Relaxed surfaces of Pr3Th5As8 (R-3m)

Miller indices refer to the conventional cell with roughly a = 8.5 Å, c = 20.9 Å. A slab's termination, or an adsorbate's site, needn't be the most stable one. Unless it was free, the lattice is the bulk crystal's, which may come from another functional.

A (01-12) slab (16 As, 6 Pr and 10 Th atoms), relaxed in r2SCAN+rVV10 with the first 16 atoms held:
32
Lattice="8.51 0 0 0 8.5112 0 0 0 24.6908" pbc="T T F"
Th 0 0.002 10.843
Th 4.255 0.002 10.843
As 2.142 2.116 10.823
As 6.368 2.116 10.823
Pr 0 4.258 10.843
Th 4.255 4.258 10.843
As 2.142 6.4 10.863
As 6.368 6.4 10.863
As 4.255 8.481 13.828
Pr 2.127 2.131 13.852
Pr 6.382 2.131 13.852
As 0 4.292 13.876
As 4.255 4.287 13.852
Th 2.127 6.386 13.852
Th 6.382 6.386 13.852
As 0 8.486 13.852
As 0 4.204 7.703
As 0 0.054 7.784
As 4.255 0.057 7.765
As 4.255 4.207 7.783
Th 2.12 2.138 7.965
Th 6.39 2.138 7.965
Pr 2.121 6.38 7.963
Pr 6.389 6.38 7.963
Th 0 0.014 16.706
Pr 4.255 0.013 16.721
Th 0 4.248 16.721
Th 4.255 4.25 16.706
As 2.104 6.363 16.936
As 6.406 6.363 16.936
As 2.103 2.155 16.985
As 6.407 2.155 16.985
